Relaxed structures from a DFT study of the reaction Ge2H5* → GeH2* + GeH3* (decomposition of an adsorbed fragment; the group's GeH3 moves to a surface Si atom that is two bonds from its site, and its Ge atom bonds to a surface Si atom that is three or more bonds from its site) at the two atoms of one dimer (Si-Ge2H5 and Si-H) on otherwise clean Si(001)-2×1

They can include metastable forms and reference structures, such as a clean host or a free molecule. Learned potentials proposed many of the starting structures, and made any amorphous part.

A slab (Ge2H38Si112), relaxed in r2SCAN+rVV10 with the first 64 atoms held:
152
Lattice="15.3748 0 0 0 15.3748 0 0 0 25" pbc="T T F"
H 1.922 0.789 6
H 5.766 0.789 6
H 9.609 0.789 6
H 13.453 0.789 6
H 1.922 3.055 6
H 5.766 3.055 6
H 9.609 3.055 6
H 13.453 3.055 6
H 1.922 4.633 6
H 5.766 4.633 6
H 9.609 4.633 6
H 13.453 4.633 6
H 1.922 6.899 6
H 5.766 6.899 6
H 9.609 6.899 6
H 13.453 6.899 6
H 1.922 8.476 6
H 5.766 8.476 6
H 9.609 8.476 6
H 13.453 8.476 6
H 1.922 10.742 6
H 5.766 10.742 6
H 9.609 10.742 6
H 13.453 10.742 6
H 1.922 12.32 6
H 5.766 12.32 6
H 9.609 12.32 6
H 13.453 12.32 6
H 1.922 14.586 6
H 5.766 14.586 6
H 9.609 14.586 6
H 13.453 14.586 6
Si 1.922 1.922 6.968
Si 5.766 1.922 6.968
Si 9.609 1.922 6.968
Si 13.453 1.922 6.968
Si 1.922 5.766 6.968
Si 5.766 5.766 6.968
Si 9.609 5.766 6.968
Si 13.453 5.766 6.968
Si 1.922 9.609 6.968
Si 5.766 9.609 6.968
Si 9.609 9.609 6.968
Si 13.453 9.609 6.968
Si 1.922 13.453 6.968
Si 5.766 13.453 6.968
Si 9.609 13.453 6.968
Si 13.453 13.453 6.968
Si 0 1.922 8.327
Si 3.844 1.922 8.327
Si 7.687 1.922 8.327
Si 11.531 1.922 8.327
Si 0 5.766 8.327
Si 3.844 5.766 8.327
Si 7.687 5.766 8.327
Si 11.531 5.766 8.327
Si 0 9.609 8.327
Si 3.844 9.609 8.327
Si 7.687 9.609 8.327
Si 11.531 9.609 8.327
Si 0 13.453 8.327
Si 3.844 13.453 8.327
Si 7.687 13.453 8.327
Si 11.531 13.453 8.327
Si 3.863 -0.001 9.69
Si 11.539 -0.001 9.69
Si 15.307 -0.001 9.682
Si 3.904 3.842 9.681
Si 7.67 3.844 9.686
Si 11.583 3.846 9.69
Si 15.352 3.844 9.686
Si 3.86 7.686 9.684
Si 7.634 7.687 9.679
Si 11.562 7.684 9.675
Si 15.314 7.687 9.681
Si 3.902 11.534 9.677
Si 7.674 11.534 9.683
Si 11.595 11.534 9.68
Si 15.356 11.531 9.685
Si 7.628 15.373 9.688
Si 1.888 0.001 10.94
Si 1.949 3.843 10.939
Si 1.893 7.687 10.943
Si 9.598 7.686 10.924
Si 1.952 11.532 10.939
Si 9.641 11.542 10.939
Si 9.627 3.851 10.961
Si 9.575 15.365 10.962
Si 5.791 3.836 11.137
Si 13.475 3.845 11.146
Si 5.743 7.685 11.131
Si 13.432 7.686 11.14
Si 5.788 11.544 11.127
Si 13.48 11.53 11.141
Si 13.42 15.371 11.142
Si 5.743 15.371 11.151
Si 9.675 9.608 12.22
Si 1.919 1.923 12.268
Si 9.606 1.921 12.279
Si 1.921 5.764 12.268
Si 9.637 5.784 12.269
Si 1.924 9.611 12.269
Si 9.607 13.444 12.298
Si 1.917 13.453 12.267
Si 13.449 1.918 12.549
Si 5.752 5.762 12.537
Si 5.755 9.619 12.516
Si 13.442 9.608 12.545
Si 5.768 1.921 12.56
Si 13.443 5.766 12.555
Si 5.774 13.447 12.563
Si 13.438 13.45 12.551
Si 7.831 9.598 13.664
Si 0.102 1.817 13.804
Si 7.794 1.798 13.823
Si 3.735 2.033 13.804
Si 11.423 2.003 13.804
Si 3.735 5.656 13.806
Si 11.408 5.714 13.805
Si 7.788 5.799 13.773
Si 0.102 5.87 13.8
Si 0.098 9.5 13.793
Si 3.744 9.723 13.802
Si 11.414 9.686 13.788
Si 11.427 13.311 13.833
Si 3.736 13.353 13.799
Si 7.804 13.527 13.827
Si 0.094 13.564 13.797
Si 2.848 0.004 14.536
Si 0.988 3.844 14.54
Si 2.862 7.691 14.536
Si 0.968 11.532 14.527
Si 10.548 15.342 14.544
Si 8.725 3.805 14.551
Si 8.655 11.521 14.729
Si 8.472 7.729 14.946
Si 10.878 7.707 14.958
Si 10.939 3.851 15.224
Si 0.638 7.689 15.249
Si 3.192 11.54 15.247
Si 0.623 -0.001 15.259
Si 3.215 3.844 15.269
Si 10.98 11.484 15.307
Si 8.324 15.355 15.26
H 7.981 11.377 16.338
H 11.345 7.715 16.378
H 5.6 10.865 16.591
Ge 7.518 8.135 17.091
Ge 6.94 10.486 17.226
H 6.172 7.435 17.297
H 8.416 7.824 18.285
H 7.12 11.186 18.572

A slab (Ge2H38Si112), relaxed in r2SCAN+rVV10 with the first 64 atoms held:
152
Lattice="15.3748 0 0 0 15.3748 0 0 0 25" pbc="T T F"
H 1.922 0.789 6
H 5.766 0.789 6
H 9.609 0.789 6
H 13.453 0.789 6
H 1.922 3.055 6
H 5.766 3.055 6
H 9.609 3.055 6
H 13.453 3.055 6
H 1.922 4.633 6
H 5.766 4.633 6
H 9.609 4.633 6
H 13.453 4.633 6
H 1.922 6.899 6
H 5.766 6.899 6
H 9.609 6.899 6
H 13.453 6.899 6
H 1.922 8.476 6
H 5.766 8.476 6
H 9.609 8.476 6
H 13.453 8.476 6
H 1.922 10.742 6
H 5.766 10.742 6
H 9.609 10.742 6
H 13.453 10.742 6
H 1.922 12.32 6
H 5.766 12.32 6
H 9.609 12.32 6
H 13.453 12.32 6
H 1.922 14.586 6
H 5.766 14.586 6
H 9.609 14.586 6
H 13.453 14.586 6
Si 1.922 1.922 6.968
Si 5.766 1.922 6.968
Si 9.609 1.922 6.968
Si 13.453 1.922 6.968
Si 1.922 5.766 6.968
Si 5.766 5.766 6.968
Si 9.609 5.766 6.968
Si 13.453 5.766 6.968
Si 1.922 9.609 6.968
Si 5.766 9.609 6.968
Si 9.609 9.609 6.968
Si 13.453 9.609 6.968
Si 1.922 13.453 6.968
Si 5.766 13.453 6.968
Si 9.609 13.453 6.968
Si 13.453 13.453 6.968
Si 0 1.922 8.327
Si 3.844 1.922 8.327
Si 7.687 1.922 8.327
Si 11.531 1.922 8.327
Si 0 5.766 8.327
Si 3.844 5.766 8.327
Si 7.687 5.766 8.327
Si 11.531 5.766 8.327
Si 0 9.609 8.327
Si 3.844 9.609 8.327
Si 7.687 9.609 8.327
Si 11.531 9.609 8.327
Si 0 13.453 8.327
Si 3.844 13.453 8.327
Si 7.687 13.453 8.327
Si 11.531 13.453 8.327
Si 3.869 0.001 9.688
Si 7.637 0.001 9.694
Si 11.536 0.002 9.695
Si 15.317 0 9.677
Si 3.902 3.84 9.675
Si 7.668 3.842 9.681
Si 11.591 3.84 9.678
Si 15.357 3.843 9.687
Si 3.864 7.69 9.68
Si 7.641 7.689 9.685
Si 11.559 7.693 9.678
Si 15.322 7.688 9.676
Si 3.903 11.532 9.68
Si 7.666 11.53 9.686
Si 11.575 11.527 9.691
Si 15.351 11.53 9.688
Si 1.895 0 10.937
Si 1.953 3.843 10.94
Si 9.638 3.834 10.934
Si 1.897 7.687 10.939
Si 9.606 7.703 10.944
Si 1.948 11.532 10.94
Si 9.582 0.004 10.988
Si 9.621 11.519 10.964
Si 13.429 0 11.127
Si 5.782 3.832 11.127
Si 13.475 3.846 11.138
Si 5.741 7.694 11.127
Si 13.44 7.69 11.127
Si 5.785 11.536 11.139
Si 13.467 11.526 11.143
Si 5.746 0.002 11.152
Si 9.643 5.763 12.215
Si 1.921 1.921 12.266
Si 9.564 1.945 12.304
Si 1.93 5.766 12.267
Si 1.918 9.609 12.266
Si 9.59 9.604 12.295
Si 9.57 13.437 12.291
Si 1.921 13.455 12.266
Si 13.467 1.918 12.538
Si 5.755 5.762 12.506
Si 13.469 5.772 12.536
Si 5.757 9.61 12.541
Si 13.451 9.6 12.549
Si 13.463 13.458 12.537
Si 5.77 1.926 12.563
Si 5.769 13.453 12.558
Si 7.821 5.764 13.655
Si 0.11 1.81 13.805
Si 7.785 1.891 13.845
Si 3.736 2.029 13.801
Si 11.437 1.967 13.785
Si 3.751 5.659 13.798
Si 11.427 5.778 13.752
Si 0.114 5.875 13.799
Si 0.105 9.496 13.802
Si 7.775 9.593 13.8
Si 11.412 9.595 13.784
Si 3.734 9.719 13.797
Si 3.737 13.348 13.799
Si 11.434 13.405 13.781
Si 7.792 13.5 13.82
Si 0.108 13.562 13.803
Si 2.852 0.001 14.538
Si 0.993 3.844 14.533
Si 2.864 7.687 14.535
Si 0.985 11.528 14.533
Si 10.465 0 14.555
Si 10.738 3.878 14.93
Si 8.342 3.892 14.985
Si 8.372 7.632 14.979
Si 10.782 7.67 14.995
Si 8.354 11.536 15.005
Si 10.752 11.509 14.965
Si 8.255 0.001 15.208
Si 3.217 3.845 15.257
Si 0.638 7.685 15.263
Si 3.209 11.533 15.256
Si 0.626 15.373 15.268
H 11.317 7.651 16.388
H 7.847 11.519 16.407
Ge 7.373 6.985 17.05
H 5.884 7.351 16.986
Ge 7.549 4.548 17.144
H 6.164 3.96 17.423
H 8.497 4.119 18.263
H 7.975 7.653 18.285

A slab (Ge2H38Si112), relaxed in r2SCAN+rVV10 with the first 64 atoms held:
152
Lattice="15.3748 0 0 0 15.3748 0 0 0 25" pbc="T T F"
H 1.922 0.789 6
H 5.766 0.789 6
H 9.609 0.789 6
H 13.453 0.789 6
H 1.922 3.055 6
H 5.766 3.055 6
H 9.609 3.055 6
H 13.453 3.055 6
H 1.922 4.633 6
H 5.766 4.633 6
H 9.609 4.633 6
H 13.453 4.633 6
H 1.922 6.899 6
H 5.766 6.899 6
H 9.609 6.899 6
H 13.453 6.899 6
H 1.922 8.476 6
H 5.766 8.476 6
H 9.609 8.476 6
H 13.453 8.476 6
H 1.922 10.742 6
H 5.766 10.742 6
H 9.609 10.742 6
H 13.453 10.742 6
H 1.922 12.32 6
H 5.766 12.32 6
H 9.609 12.32 6
H 13.453 12.32 6
H 1.922 14.586 6
H 5.766 14.586 6
H 9.609 14.586 6
H 13.453 14.586 6
Si 1.922 1.922 6.968
Si 5.766 1.922 6.968
Si 9.609 1.922 6.968
Si 13.453 1.922 6.968
Si 1.922 5.766 6.968
Si 5.766 5.766 6.968
Si 9.609 5.766 6.968
Si 13.453 5.766 6.968
Si 1.922 9.609 6.968
Si 5.766 9.609 6.968
Si 9.609 9.609 6.968
Si 13.453 9.609 6.968
Si 1.922 13.453 6.968
Si 5.766 13.453 6.968
Si 9.609 13.453 6.968
Si 13.453 13.453 6.968
Si 0 1.922 8.327
Si 3.844 1.922 8.327
Si 7.687 1.922 8.327
Si 11.531 1.922 8.327
Si 0 5.766 8.327
Si 3.844 5.766 8.327
Si 7.687 5.766 8.327
Si 11.531 5.766 8.327
Si 0 9.609 8.327
Si 3.844 9.609 8.327
Si 7.687 9.609 8.327
Si 11.531 9.609 8.327
Si 0 13.453 8.327
Si 3.844 13.453 8.327
Si 7.687 13.453 8.327
Si 11.531 13.453 8.327
Si 3.863 -0.001 9.69
Si 11.54 -0.001 9.691
Si 15.307 0 9.683
Si 3.904 3.842 9.681
Si 7.672 3.844 9.686
Si 11.583 3.846 9.69
Si 15.351 3.844 9.687
Si 3.86 7.686 9.683
Si 7.635 7.688 9.679
Si 11.562 7.684 9.675
Si 15.313 7.687 9.682
Si 3.903 11.534 9.676
Si 7.674 11.534 9.682
Si 11.595 11.534 9.68
Si 15.356 11.532 9.685
Si 7.628 15.373 9.687
Si 1.889 -0.001 10.941
Si 1.949 3.842 10.938
Si 1.893 7.687 10.942
Si 9.598 7.687 10.924
Si 1.952 11.531 10.938
Si 9.642 11.543 10.938
Si 9.627 3.851 10.962
Si 9.575 15.367 10.961
Si 5.792 3.836 11.136
Si 13.474 3.845 11.148
Si 5.744 7.686 11.13
Si 13.431 7.685 11.141
Si 5.789 11.543 11.126
Si 13.48 11.53 11.142
Si 13.42 15.372 11.143
Si 5.743 15.37 11.15
Si 9.675 9.61 12.22
Si 1.922 1.922 12.267
Si 9.605 1.922 12.281
Si 1.92 5.763 12.266
Si 9.637 5.785 12.27
Si 1.925 9.611 12.268
Si 9.605 13.446 12.296
Si 1.919 13.45 12.268
Si 5.752 5.762 12.535
Si 5.755 9.619 12.517
Si 13.442 9.607 12.545
Si 5.77 1.92 12.557
Si 13.447 1.919 12.553
Si 13.441 5.765 12.557
Si 5.775 13.446 12.563
Si 13.438 13.451 12.551
Si 7.831 9.6 13.664
Si 0.104 1.816 13.802
Si 7.792 1.796 13.824
Si 3.738 2.031 13.803
Si 11.421 2.006 13.81
Si 3.735 5.654 13.801
Si 11.406 5.715 13.809
Si 7.786 5.801 13.771
Si 0.102 5.87 13.799
Si 0.099 9.5 13.792
Si 3.744 9.722 13.802
Si 11.414 9.688 13.787
Si 3.738 13.347 13.801
Si 11.425 13.314 13.829
Si 7.804 13.527 13.827
Si 0.096 13.561 13.798
Si 2.856 0.001 14.536
Si 0.991 3.844 14.537
Si 2.861 7.689 14.53
Si 0.971 11.53 14.528
Si 10.538 15.344 14.541
Si 8.717 3.805 14.551
Si 8.658 11.522 14.731
Si 8.471 7.731 14.946
Si 10.877 7.71 14.96
Si 10.928 3.854 15.228
Si 0.638 7.689 15.248
Si 0.632 -0.001 15.253
Si 3.218 3.843 15.265
Si 3.196 11.536 15.253
Si 10.984 11.488 15.304
Si 8.317 15.353 15.266
H 8.015 11.38 16.346
H 11.341 7.722 16.38
H 5.63 10.914 16.606
Ge 7.485 8.135 17.074
H 6.11 7.477 17.222
Ge 6.964 10.5 17.234
H 8.335 7.768 18.287
H 7.174 11.185 18.583

A slab (Ge2H38Si112), relaxed in r2SCAN+rVV10 with the first 64 atoms held:
152
Lattice="15.3748 0 0 0 15.3748 0 0 0 25" pbc="T T F"
H 1.922 0.789 6
H 5.766 0.789 6
H 9.609 0.789 6
H 13.453 0.789 6
H 1.922 3.055 6
H 5.766 3.055 6
H 9.609 3.055 6
H 13.453 3.055 6
H 1.922 4.633 6
H 5.766 4.633 6
H 9.609 4.633 6
H 13.453 4.633 6
H 1.922 6.899 6
H 5.766 6.899 6
H 9.609 6.899 6
H 13.453 6.899 6
H 1.922 8.476 6
H 5.766 8.476 6
H 9.609 8.476 6
H 13.453 8.476 6
H 1.922 10.742 6
H 5.766 10.742 6
H 9.609 10.742 6
H 13.453 10.742 6
H 1.922 12.32 6
H 5.766 12.32 6
H 9.609 12.32 6
H 13.453 12.32 6
H 1.922 14.586 6
H 5.766 14.586 6
H 9.609 14.586 6
H 13.453 14.586 6
Si 1.922 1.922 6.968
Si 5.766 1.922 6.968
Si 9.609 1.922 6.968
Si 13.453 1.922 6.968
Si 1.922 5.766 6.968
Si 5.766 5.766 6.968
Si 9.609 5.766 6.968
Si 13.453 5.766 6.968
Si 1.922 9.609 6.968
Si 5.766 9.609 6.968
Si 9.609 9.609 6.968
Si 13.453 9.609 6.968
Si 1.922 13.453 6.968
Si 5.766 13.453 6.968
Si 9.609 13.453 6.968
Si 13.453 13.453 6.968
Si 0 1.922 8.327
Si 3.844 1.922 8.327
Si 7.687 1.922 8.327
Si 11.531 1.922 8.327
Si 0 5.766 8.327
Si 3.844 5.766 8.327
Si 7.687 5.766 8.327
Si 11.531 5.766 8.327
Si 0 9.609 8.327
Si 3.844 9.609 8.327
Si 7.687 9.609 8.327
Si 11.531 9.609 8.327
Si 0 13.453 8.327
Si 3.844 13.453 8.327
Si 7.687 13.453 8.327
Si 11.531 13.453 8.327
Si 3.88 0.001 9.698
Si 7.659 0.009 9.715
Si 11.53 0.008 9.712
Si 15.315 -0.001 9.682
Si 3.891 3.837 9.664
Si 7.66 3.84 9.67
Si 11.597 3.831 9.667
Si 15.36 3.84 9.68
Si 3.858 7.693 9.675
Si 7.638 7.689 9.677
Si 11.577 7.698 9.663
Si 15.327 7.692 9.673
Si 3.897 11.529 9.683
Si 7.661 11.528 9.686
Si 11.561 11.525 9.704
Si 15.341 11.53 9.693
Si 1.95 3.843 10.938
Si 9.637 3.816 10.902
Si 1.898 7.691 10.941
Si 9.619 7.747 10.903
Si 1.943 11.529 10.941
Si 1.898 15.368 10.939
Si 9.596 11.514 10.982
Si 9.593 0.02 11.05
Si 5.768 3.829 11.105
Si 13.481 3.838 11.127
Si 5.735 7.709 11.114
Si 13.449 7.711 11.122
Si 5.782 11.524 11.138
Si 13.429 15.358 11.143
Si 13.459 11.523 11.156
Si 5.766 15.37 11.173
Si 9.672 5.777 12.095
Si 1.921 1.919 12.258
Si 1.938 5.766 12.263
Si 1.912 9.61 12.275
Si 9.59 9.587 12.326
Si 9.613 13.429 12.329
Si 1.918 13.45 12.272
Si 9.563 2 12.383
Si 13.492 1.919 12.537
Si 5.731 5.764 12.458
Si 13.508 5.775 12.495
Si 5.746 1.942 12.567
Si 5.764 9.606 12.557
Si 13.415 9.601 12.574
Si 5.767 13.43 12.57
Si 13.434 13.445 12.569
Si 7.841 5.789 13.481
Si 11.456 5.836 13.658
Si 0.125 1.806 13.81
Si 3.719 2.033 13.803
Si 3.755 5.663 13.796
Si 0.125 5.877 13.796
Si 0.089 9.499 13.802
Si 3.735 9.724 13.803
Si 11.381 9.674 13.837
Si 3.733 13.333 13.81
Si 7.793 13.349 13.834
Si 11.418 13.282 13.838
Si 0.099 13.551 13.801
Si 11.505 1.9 13.858
Si 7.718 2.036 13.921
Si 7.767 9.541 13.851
Si 0.997 3.846 14.535
Si 2.862 7.693 14.53
Si 0.983 11.523 14.541
Si 2.855 15.366 14.538
Si 10.64 3.895 14.602
Si 8.486 0.001 14.765
Si 10.732 15.311 14.793
Si 8.314 4.078 15.022
Si 8.396 7.519 14.976
Si 10.788 7.674 14.966
Si 8.6 11.419 15.039
Si 3.221 3.853 15.26
Si 0.639 7.688 15.258
Si 3.208 11.525 15.275
Si 10.988 11.484 15.342
Si 0.632 15.362 15.264
H 11.331 7.547 16.351
H 7.768 11.697 16.366
Ge 7.719 5.859 16.637
H 6.186 5.797 16.74
H 6.494 10.012 17.174
Ge 8.064 10.116 17.265
H 8.306 5.843 18.056
H 8.157 11.128 18.459

A slab (Ge2H38Si112), relaxed in r2SCAN+rVV10 with the first 64 atoms held:
152
Lattice="15.3748 0 0 0 15.3748 0 0 0 25" pbc="T T F"
H 1.922 0.789 6
H 5.766 0.789 6
H 9.609 0.789 6
H 13.453 0.789 6
H 1.922 3.055 6
H 5.766 3.055 6
H 9.609 3.055 6
H 13.453 3.055 6
H 1.922 4.633 6
H 5.766 4.633 6
H 9.609 4.633 6
H 13.453 4.633 6
H 1.922 6.899 6
H 5.766 6.899 6
H 9.609 6.899 6
H 13.453 6.899 6
H 1.922 8.476 6
H 5.766 8.476 6
H 9.609 8.476 6
H 13.453 8.476 6
H 1.922 10.742 6
H 5.766 10.742 6
H 9.609 10.742 6
H 13.453 10.742 6
H 1.922 12.32 6
H 5.766 12.32 6
H 9.609 12.32 6
H 13.453 12.32 6
H 1.922 14.586 6
H 5.766 14.586 6
H 9.609 14.586 6
H 13.453 14.586 6
Si 1.922 1.922 6.968
Si 5.766 1.922 6.968
Si 9.609 1.922 6.968
Si 13.453 1.922 6.968
Si 1.922 5.766 6.968
Si 5.766 5.766 6.968
Si 9.609 5.766 6.968
Si 13.453 5.766 6.968
Si 1.922 9.609 6.968
Si 5.766 9.609 6.968
Si 9.609 9.609 6.968
Si 13.453 9.609 6.968
Si 1.922 13.453 6.968
Si 5.766 13.453 6.968
Si 9.609 13.453 6.968
Si 13.453 13.453 6.968
Si 0 1.922 8.327
Si 3.844 1.922 8.327
Si 7.687 1.922 8.327
Si 11.531 1.922 8.327
Si 0 5.766 8.327
Si 3.844 5.766 8.327
Si 7.687 5.766 8.327
Si 11.531 5.766 8.327
Si 0 9.609 8.327
Si 3.844 9.609 8.327
Si 7.687 9.609 8.327
Si 11.531 9.609 8.327
Si 0 13.453 8.327
Si 3.844 13.453 8.327
Si 7.687 13.453 8.327
Si 11.531 13.453 8.327
Si 3.874 0.003 9.696
Si 7.648 0.001 9.707
Si 11.526 0.005 9.71
Si 15.313 0.002 9.679
Si 3.894 3.837 9.667
Si 7.665 3.842 9.672
Si 11.6 3.831 9.669
Si 15.359 3.842 9.684
Si 3.861 7.693 9.675
Si 7.642 7.691 9.679
Si 11.577 7.701 9.664
Si 15.328 7.689 9.673
Si 3.897 11.529 9.682
Si 7.663 11.529 9.69
Si 11.558 11.523 9.705
Si 15.342 11.53 9.69
Si 1.894 0 10.939
Si 1.953 3.843 10.94
Si 9.641 3.813 10.904
Si 1.9 7.687 10.941
Si 9.622 7.722 10.909
Si 1.941 11.531 10.939
Si 9.577 0.012 11.034
Si 9.599 11.508 10.995
Si 13.427 0.007 11.136
Si 5.773 3.828 11.106
Si 13.481 3.842 11.135
Si 5.738 7.701 11.114
Si 13.45 7.694 11.12
Si 5.782 11.525 11.14
Si 5.758 0.007 11.166
Si 13.458 11.527 11.15
Si 9.715 5.765 12.119
Si 1.915 1.921 12.267
Si 9.565 1.975 12.344
Si 1.946 5.765 12.267
Si 1.914 9.61 12.267
Si 9.566 9.575 12.325
Si 9.594 13.428 12.328
Si 1.918 13.453 12.265
Si 5.75 5.761 12.464
Si 13.492 5.774 12.518
Si 13.465 13.461 12.544
Si 5.762 1.945 12.574
Si 13.454 1.928 12.552
Si 5.754 9.6 12.554
Si 13.447 9.597 12.552
Si 5.75 13.442 12.554
Si 7.869 5.775 13.472
Si 11.451 5.785 13.711
Si 0.104 1.814 13.807
Si 3.727 2.036 13.803
Si 11.419 1.977 13.797
Si 3.768 5.659 13.799
Si 0.126 5.873 13.792
Si 0.101 9.494 13.805
Si 11.405 9.577 13.792
Si 3.728 9.72 13.798
Si 3.726 13.342 13.804
Si 7.766 13.416 13.819
Si 11.449 13.438 13.806
Si 0.109 13.561 13.803
Si 7.756 2.031 13.903
Si 7.748 9.505 13.864
Si 2.852 0.003 14.538
Si 0.997 3.843 14.534
Si 2.868 7.684 14.531
Si 0.984 11.526 14.536
Si 8.431 0.013 14.899
Si 10.727 0.016 14.854
Si 10.779 3.921 14.937
Si 8.39 4.073 15.001
Si 8.393 7.49 14.988
Si 10.789 7.64 14.984
Si 8.45 11.455 14.998
Si 10.828 11.511 14.979
Si 0.629 -0.001 15.264
Si 3.222 3.851 15.261
Si 0.643 7.679 15.26
Si 3.207 11.529 15.265
H 11.338 7.595 16.37
H 7.765 11.766 16.397
H 6.107 5.783 16.608
Ge 7.645 5.796 16.602
Ge 8.327 10.285 17.347
H 6.775 10.112 17.52
H 8.137 5.811 18.057
H 8.538 11.421 18.408

A slab (Ge2H38Si112), relaxed in r2SCAN+rVV10 with the first 64 atoms held:
152
Lattice="15.3748 0 0 0 15.3748 0 0 0 25" pbc="T T F"
H 1.922 0.789 6
H 5.766 0.789 6
H 9.609 0.789 6
H 13.453 0.789 6
H 1.922 3.055 6
H 5.766 3.055 6
H 9.609 3.055 6
H 13.453 3.055 6
H 1.922 4.633 6
H 5.766 4.633 6
H 9.609 4.633 6
H 13.453 4.633 6
H 1.922 6.899 6
H 5.766 6.899 6
H 9.609 6.899 6
H 13.453 6.899 6
H 1.922 8.476 6
H 5.766 8.476 6
H 9.609 8.476 6
H 13.453 8.476 6
H 1.922 10.742 6
H 5.766 10.742 6
H 9.609 10.742 6
H 13.453 10.742 6
H 1.922 12.32 6
H 5.766 12.32 6
H 9.609 12.32 6
H 13.453 12.32 6
H 1.922 14.586 6
H 5.766 14.586 6
H 9.609 14.586 6
H 13.453 14.586 6
Si 1.922 1.922 6.968
Si 5.766 1.922 6.968
Si 9.609 1.922 6.968
Si 13.453 1.922 6.968
Si 1.922 5.766 6.968
Si 5.766 5.766 6.968
Si 9.609 5.766 6.968
Si 13.453 5.766 6.968
Si 1.922 9.609 6.968
Si 5.766 9.609 6.968
Si 9.609 9.609 6.968
Si 13.453 9.609 6.968
Si 1.922 13.453 6.968
Si 5.766 13.453 6.968
Si 9.609 13.453 6.968
Si 13.453 13.453 6.968
Si 0 1.922 8.327
Si 3.844 1.922 8.327
Si 7.687 1.922 8.327
Si 11.531 1.922 8.327
Si 0 5.766 8.327
Si 3.844 5.766 8.327
Si 7.687 5.766 8.327
Si 11.531 5.766 8.327
Si 0 9.609 8.327
Si 3.844 9.609 8.327
Si 7.687 9.609 8.327
Si 11.531 9.609 8.327
Si 0 13.453 8.327
Si 3.844 13.453 8.327
Si 7.687 13.453 8.327
Si 11.531 13.453 8.327
Si 3.876 0.001 9.695
Si 7.644 0.008 9.708
Si 11.528 0.008 9.71
Si 3.895 3.835 9.666
Si 7.658 3.839 9.671
Si 11.601 3.831 9.665
Si 15.364 3.841 9.679
Si 3.857 7.693 9.673
Si 7.638 7.688 9.678
Si 11.577 7.699 9.664
Si 15.326 7.692 9.674
Si 3.904 11.53 9.686
Si 7.67 11.532 9.696
Si 11.564 11.525 9.707
Si 15.344 11.53 9.695
Si 15.317 15.373 9.678
Si 1.952 3.842 10.94
Si 9.64 3.818 10.898
Si 1.898 7.693 10.94
Si 9.621 7.747 10.906
Si 1.946 11.531 10.942
Si 1.897 15.368 10.937
Si 9.579 0.014 11.034
Si 9.61 11.522 11
Si 5.77 3.818 11.112
Si 13.483 3.839 11.123
Si 5.733 7.708 11.111
Si 13.447 7.713 11.123
Si 5.788 11.532 11.149
Si 13.43 15.356 11.132
Si 13.461 11.524 11.158
Si 5.755 15.367 11.17
Si 9.674 5.775 12.104
Si 1.919 1.917 12.26
Si 1.939 5.767 12.261
Si 1.912 9.611 12.274
Si 9.584 9.586 12.33
Si 9.585 13.443 12.348
Si 1.919 13.452 12.272
Si 9.529 1.996 12.36
Si 5.727 5.762 12.449
Si 13.49 1.913 12.521
Si 13.511 5.774 12.494
Si 5.76 1.927 12.574
Si 5.763 9.604 12.553
Si 13.415 9.603 12.577
Si 5.78 13.439 12.582
Si 13.438 13.453 12.563
Si 7.832 5.781 13.478
Si 11.468 5.834 13.674
Si 0.118 1.801 13.809
Si 11.487 1.88 13.81
Si 3.723 2.024 13.799
Si 3.756 5.662 13.793
Si 0.127 5.877 13.794
Si 0.09 9.498 13.803
Si 3.736 9.722 13.801
Si 11.376 9.664 13.837
Si 3.736 13.338 13.808
Si 0.1 13.553 13.802
Si 7.738 1.911 13.927
Si 7.759 9.54 13.852
Si 11.431 13.295 13.851
Si 7.796 13.455 13.866
Si 0.993 3.841 14.529
Si 10.586 3.874 14.515
Si 2.865 7.691 14.531
Si 0.984 11.523 14.54
Si 2.848 15.365 14.542
Si 10.469 15.293 14.559
Si 8.271 4.022 14.98
Si 8.388 7.51 14.978
Si 10.778 7.671 14.976
Si 8.535 11.464 15.004
Si 3.217 3.847 15.249
Si 8.263 15.362 15.222
Si 0.639 7.686 15.259
Si 3.208 11.527 15.268
Si 10.925 11.488 15.31
Si 0.623 15.361 15.27
H 11.322 7.548 16.36
H 7.747 11.691 16.362
Ge 7.729 5.813 16.618
H 6.197 5.757 16.735
H 6.515 9.981 17.182
Ge 8.084 10.112 17.252
H 8.326 5.781 18.032
H 8.17 11.127 18.445
